Relaxed structures: Fm-3m Na2O(111) on P42/mnm SnO2(110)

7 cells of Na2O(111) on 4 of SnO2(110), with [1-21] along [001]; the film is strained by −0.5% and −4.2% in the plane and +1.9% along its normal. The learned potential PET-MAD placed the film on the substrate, for up to three pairs of terminations. DFT then relaxed up to 6 Å on each side of the interface, with the rest of the substrate held and the rest of the film rigid, and the same atoms of each slab alone.

The interface (84 Na, 138 O and 48 Sn atoms), relaxed in r2SCAN+rVV10:
270
Lattice="-6.4097 0 0 -3.2048 -13.4405 0 0 0 53.76" pbc="T T F"
O -6.411 -6.72 7.184
O -3.206 -6.72 7.184
O -3.206 0 7.184
O -0.001 0 7.184
Sn -4.808 -6.724 8.349
Sn -1.603 -6.724 8.349
Sn -4.808 -0.004 8.349
Sn -1.603 -0.004 8.349
O -8.012 -11.33 8.357
O -4.807 -11.33 8.357
O -8.013 -8.841 8.354
O -4.808 -8.841 8.354
O -4.807 -4.609 8.357
O -1.602 -4.609 8.357
O -4.808 -2.12 8.354
O -1.603 -2.12 8.354
Sn -6.411 -10.085 8.62
Sn -3.206 -10.085 8.62
Sn -6.411 -3.365 8.62
Sn -3.206 -3.365 8.62
O -6.408 -6.724 9.797
O -3.203 -6.724 9.797
O -6.408 -0.004 9.797
O -3.203 -0.004 9.797
O -6.41 -10.081 10.613
O -3.205 -10.081 10.613
O -6.41 -3.361 10.613
O -3.205 -3.361 10.613
Sn -6.41 -6.723 11.843
Sn -3.205 -6.723 11.843
Sn -3.205 -0.002 11.843
Sn 0 -0.002 11.843
O -8.012 -12.128 11.89
O -4.807 -12.128 11.89
Sn -8.012 -10.083 11.933
Sn -4.808 -10.083 11.933
O -8.012 -8.038 11.891
O -4.807 -8.038 11.891
O -4.807 -5.407 11.89
O -1.602 -5.407 11.89
Sn -4.808 -3.363 11.933
Sn -1.603 -3.363 11.933
O -4.807 -1.317 11.891
O -1.603 -1.317 11.891
O -6.41 -10.08 13.189
O -3.205 -10.08 13.189
O -6.41 -3.36 13.189
O -3.205 -3.36 13.189
O -6.41 -6.72 13.937
O -3.205 -6.72 13.937
O -3.205 0 13.937
O 0 0 13.937
O -8.012 -11.386 15.243
O -4.807 -11.386 15.243
Sn -6.41 -10.08 15.243
Sn -3.205 -10.08 15.243
O -8.012 -8.774 15.243
O -4.807 -8.774 15.243
Sn -4.807 -6.72 15.243
Sn -1.602 -6.72 15.243
O -4.807 -4.666 15.243
O -1.602 -4.666 15.243
Sn -6.41 -3.36 15.243
Sn -3.205 -3.36 15.243
O -4.807 -2.054 15.243
O -1.602 -2.054 15.243
Sn -4.807 0 15.243
Sn -1.602 0 15.243
O -6.41 -6.72 16.549
O -3.205 -6.72 16.549
O -3.205 0 16.549
O 0 0 16.549
O -6.41 -10.08 17.297
O -3.205 -10.08 17.297
O -6.41 -3.36 17.297
O -3.205 -3.36 17.297
O -8.012 -12.134 18.604
O -4.807 -12.134 18.604
Sn -8.012 -10.08 18.604
Sn -4.807 -10.08 18.604
O -8.012 -8.026 18.604
O -4.807 -8.026 18.604
Sn -6.41 -6.72 18.604
Sn -3.205 -6.72 18.604
O -4.807 -5.414 18.604
O -1.602 -5.414 18.604
Sn -4.807 -3.36 18.604
Sn -1.602 -3.36 18.604
O -4.807 -1.306 18.604
O -1.602 -1.306 18.604
Sn -3.205 0 18.604
Sn 0 0 18.604
O -6.41 -10.08 19.91
O -3.205 -10.08 19.91
O -6.41 -3.36 19.91
O -3.205 -3.36 19.91
O -6.41 -6.72 20.657
O -3.205 -6.72 20.657
O -3.205 0 20.657
O 0 0 20.657
Sn -4.807 -13.438 21.914
Sn -4.807 -6.718 21.916
Sn -1.602 -6.721 21.914
Sn -4.807 -0.001 21.916
O -8.013 -11.396 21.979
O -4.805 -11.394 21.973
Sn -6.409 -10.081 21.993
Sn -3.204 -10.078 21.993
O -8.01 -8.765 21.972
O -4.808 -8.763 21.978
O -4.804 -4.672 21.98
O -1.604 -4.674 21.977
Sn -6.41 -3.359 21.995
Sn -3.203 -3.359 21.995
O -4.805 -2.046 21.98
O -1.604 -2.044 21.977
O -6.409 -13.438 23.245
O -6.411 -6.711 23.248
O -3.204 -6.72 23.245
O -0.002 -0.007 23.248
O -6.405 -10.087 24.05
O -3.201 -10.069 24.05
O -6.41 -3.357 24.052
O -3.191 -3.357 24.065
Sn -6.41 -13.42 25.231
Sn -6.415 -6.701 25.236
Sn -3.205 -6.734 25.23
Sn -0.006 -0.012 25.236
O -8.021 -12.187 25.543
O -4.803 -12.171 25.479
Sn -8.001 -10.085 25.458
Sn -4.797 -10.069 25.458
O -8.007 -7.983 25.479
O -4.816 -7.967 25.544
O -4.795 -5.454 25.488
Sn -4.787 -3.357 25.462
Sn -1.595 -3.357 25.466
O -4.795 -1.26 25.489
O -1.618 -5.461 25.562
O -1.618 -1.252 25.562
O -6.399 -10.071 26.676
O -3.194 -10.083 26.675
O -6.395 -3.357 26.656
O -3.189 -3.357 26.724
Na -2.634 -5.011 28.545
Na -2.626 -1.7 28.553
Na -5.763 -10.967 28.668
Na -2.556 -9.201 28.671
Na -8.927 -12.881 28.763
Na -5.722 -7.293 28.76
Na -5.774 -3.361 28.765
O -4.66 -12.95 29.619
O -7.862 -7.223 29.622
O -4.687 -5.296 29.697
O -4.686 -1.429 29.701
O -7.872 -11.075 29.787
O -4.667 -9.095 29.788
O -1.508 -3.363 29.795
Na -6.773 -12.999 30.417
Na -3.568 -7.168 30.413
Na -6.878 -5.301 30.412
Na -0.467 -1.428 30.419
Na -3.644 -11.022 30.481
Na -6.848 -9.149 30.484
Na -3.661 -3.363 30.531
Na -4.653 -12.963 32.078
Na -7.858 -11.073 32.098
Na -4.652 -9.095 32.098
Na -7.857 -7.205 32.077
Na -4.68 -5.309 32.071
Na -1.449 -3.365 32.1
Na -4.679 -1.419 32.074
O -6.793 -12.972 32.926
O -3.602 -11.049 32.929
O -6.807 -9.12 32.929
O -3.588 -7.196 32.925
O -6.81 -5.294 32.923
O -3.615 -3.364 32.928
O -0.4 -1.434 32.923
Na -8.951 -12.966 33.738
Na -5.744 -11.042 33.728
Na -2.54 -9.126 33.728
Na -5.747 -7.203 33.737
Na -2.549 -5.282 33.727
Na -5.749 -3.364 33.726
Na -2.549 -1.446 33.727
Na -6.78 -12.964 35.328
Na -3.575 -11.044 35.328
Na -6.78 -9.124 35.328
Na -3.575 -7.204 35.328
Na -6.78 -5.284 35.328
Na -3.575 -3.364 35.328
Na -0.37 -1.444 35.328
O -8.927 -12.964 36.146
O -5.723 -11.044 36.146
O -2.518 -9.124 36.146
O -5.723 -7.204 36.146
O -2.518 -5.284 36.146
O -5.723 -3.364 36.146
O -2.518 -1.444 36.146
Na -4.666 -12.963 36.958
Na -7.871 -11.043 36.958
Na -4.666 -9.123 36.958
Na -7.871 -7.203 36.958
Na -4.666 -5.283 36.958
Na -1.461 -3.363 36.958
Na -4.666 -1.443 36.958
Na -8.917 -12.964 38.542
Na -5.712 -11.044 38.542
Na -2.507 -9.124 38.542
Na -5.712 -7.204 38.542
Na -2.507 -5.284 38.542
Na -5.712 -3.364 38.542
Na -2.507 -1.444 38.542
O -4.654 -12.964 39.359
O -7.859 -11.044 39.359
O -4.654 -9.124 39.359
O -7.859 -7.204 39.359
O -4.654 -5.284 39.359
O -1.449 -3.364 39.359
O -4.654 -1.444 39.359
Na -6.802 -12.963 40.172
Na -3.598 -11.043 40.172
Na -6.802 -9.123 40.172
Na -3.598 -7.203 40.172
Na -6.802 -5.283 40.172
Na -3.598 -3.363 40.172
Na -0.393 -1.443 40.172
Na -4.644 -12.964 41.755
Na -7.848 -11.044 41.755
Na -4.644 -9.124 41.755
Na -7.848 -7.204 41.755
Na -4.644 -5.284 41.755
Na -1.439 -3.364 41.755
Na -4.644 -1.444 41.755
O -6.783 -12.965 42.564
O -3.578 -11.045 42.564
O -6.783 -9.125 42.564
O -3.578 -7.205 42.564
O -6.783 -5.285 42.564
O -3.578 -3.365 42.564
O -0.373 -1.445 42.564
Na -8.932 -12.966 43.371
Na -5.727 -11.046 43.371
Na -2.522 -9.126 43.371
Na -5.727 -7.206 43.371
Na -2.522 -5.286 43.371
Na -5.727 -3.366 43.371
Na -2.522 -1.446 43.371
Na -6.754 -12.965 44.949
Na -3.549 -11.045 44.949
Na -6.754 -9.125 44.949
Na -3.549 -7.205 44.949
Na -6.754 -5.285 44.949
Na -3.549 -3.365 44.949
Na -0.345 -1.445 44.949
O -8.902 -12.964 45.773
O -5.697 -11.044 45.773
O -2.492 -9.124 45.773
O -5.697 -7.204 45.773
O -2.492 -5.284 45.773
O -5.697 -3.364 45.773
O -2.492 -1.444 45.773
Na -4.63 -12.968 46.626
Na -7.834 -11.048 46.626
Na -4.63 -9.128 46.626
Na -7.834 -7.208 46.626
Na -4.63 -5.287 46.626
Na -1.425 -3.368 46.626
Na -4.63 -1.447 46.626

The strained slab of Fm-3m Na2O(111) alone (84 Na and 42 O atoms), relaxed in r2SCAN+rVV10:
126
Lattice="-6.4097 0 0 -3.2048 -13.4405 0 0 0 32" pbc="T T F"
Na -8.956 -12.964 7.113
Na -5.752 -11.044 7.113
Na -2.547 -9.124 7.112
Na -5.752 -7.204 7.113
Na -2.547 -5.284 7.113
Na -5.751 -3.364 7.114
Na -2.547 -1.444 7.113
O -4.684 -12.964 7.958
O -7.889 -11.044 7.959
O -4.684 -9.124 7.959
O -7.889 -7.204 7.958
O -4.684 -5.284 7.959
O -1.479 -3.364 7.96
O -4.684 -1.444 7.959
Na -6.831 -12.964 8.771
Na -3.627 -11.044 8.771
Na -6.832 -9.124 8.771
Na -3.626 -7.204 8.771
Na -6.832 -5.284 8.77
Na -3.626 -3.364 8.772
Na -0.422 -1.444 8.77
Na -4.659 -12.964 10.358
Na -7.864 -11.044 10.358
Na -4.659 -9.124 10.358
Na -7.863 -7.204 10.358
Na -4.659 -5.285 10.357
Na -1.453 -3.364 10.359
Na -4.659 -1.443 10.358
O -6.805 -12.964 11.177
O -3.6 -11.044 11.177
O -6.805 -9.124 11.177
O -3.6 -7.204 11.177
O -6.805 -5.284 11.177
O -3.6 -3.364 11.177
O -0.395 -1.444 11.177
Na -8.95 -12.964 11.994
Na -5.746 -11.044 11.993
Na -2.541 -9.124 11.993
Na -5.746 -7.204 11.994
Na -2.541 -5.284 11.993
Na -5.745 -3.364 11.993
Na -2.541 -1.444 11.993
Na -6.777 -12.964 13.574
Na -3.572 -11.044 13.574
Na -6.777 -9.124 13.574
Na -3.572 -7.204 13.574
Na -6.777 -5.284 13.574
Na -3.572 -3.364 13.574
Na -0.368 -1.444 13.574
O -8.925 -12.964 14.392
O -5.72 -11.044 14.392
O -2.515 -9.124 14.392
O -5.72 -7.204 14.392
O -2.515 -5.284 14.392
O -5.72 -3.364 14.392
O -2.515 -1.443 14.392
Na -4.663 -12.963 15.204
Na -7.868 -11.043 15.204
Na -4.663 -9.123 15.204
Na -7.868 -7.203 15.204
Na -4.663 -5.283 15.204
Na -1.458 -3.363 15.204
Na -4.663 -1.443 15.204
Na -8.914 -12.964 16.788
Na -5.709 -11.044 16.788
Na -2.504 -9.124 16.788
Na -5.709 -7.204 16.788
Na -2.504 -5.284 16.788
Na -5.709 -3.364 16.788
Na -2.504 -1.444 16.788
O -4.651 -12.964 17.605
O -7.856 -11.044 17.605
O -4.651 -9.124 17.605
O -7.856 -7.204 17.605
O -4.651 -5.284 17.605
O -1.447 -3.364 17.605
O -4.651 -1.443 17.605
Na -6.8 -12.963 18.417
Na -3.595 -11.043 18.417
Na -6.8 -9.123 18.417
Na -3.595 -7.203 18.417
Na -6.8 -5.283 18.417
Na -3.595 -3.363 18.417
Na -0.39 -1.443 18.417
Na -4.641 -12.964 20.001
Na -7.846 -11.044 20.001
Na -4.641 -9.124 20.001
Na -7.846 -7.204 20.001
Na -4.641 -5.284 20.001
Na -1.436 -3.364 20.001
Na -4.641 -1.444 20.001
O -6.78 -12.965 20.809
O -3.575 -11.045 20.809
O -6.78 -9.125 20.809
O -3.575 -7.205 20.809
O -6.78 -5.285 20.809
O -3.575 -3.365 20.809
O -0.371 -1.444 20.809
Na -8.929 -12.966 21.616
Na -5.724 -11.046 21.616
Na -2.519 -9.126 21.616
Na -5.724 -7.206 21.616
Na -2.519 -5.286 21.616
Na -5.724 -3.365 21.616
Na -2.52 -1.445 21.616
Na -6.751 -12.965 23.194
Na -3.547 -11.045 23.194
Na -6.751 -9.125 23.194
Na -3.547 -7.205 23.194
Na -6.751 -5.285 23.194
Na -3.547 -3.365 23.194
Na -6.751 -1.445 23.194
O -8.899 -12.964 24.019
O -5.694 -11.044 24.019
O -2.49 -9.124 24.019
O -5.694 -7.204 24.019
O -2.49 -5.284 24.019
O -5.694 -3.364 24.019
O -2.49 -1.444 24.019
Na -4.627 -12.968 24.872
Na -7.832 -11.048 24.872
Na -4.627 -9.128 24.872
Na -7.832 -7.207 24.872
Na -4.627 -5.287 24.872
Na -1.422 -3.367 24.872
Na -4.627 -1.447 24.872
